Relaxed structures: Fm-3m Au(100) on P42/ncm AuBr(001)

2 cells of Au(100) on 1 of AuBr(001), with [010] along [100]; the film is strained by +1.8% and +1.8% in the plane and −3.2% along its normal. The learned potential PET-MAD placed the film on the substrate, for up to three pairs of terminations. DFT then relaxed up to 6 Å on each side of the interface, with the rest of the substrate held and the rest of the film rigid, and the same atoms of each slab alone.

The strained slab of Fm-3m Au(100) alone (Au12), relaxed in r2SCAN+rVV10:
12
Lattice="4.1836 0 0 0 4.1836 0 0 0 23.04" pbc="T T F"
Au 3.297 0.956 6.584
Au 1.206 3.048 6.584
Au 1.204 0.956 8.557
Au 3.296 3.047 8.557
Au 3.294 0.956 10.533
Au 1.202 3.048 10.533
Au 1.201 0.956 12.518
Au 3.293 3.047 12.518
Au 3.29 0.95 14.526
Au 1.198 3.042 14.526
Au 1.199 0.951 16.492
Au 3.291 3.043 16.492
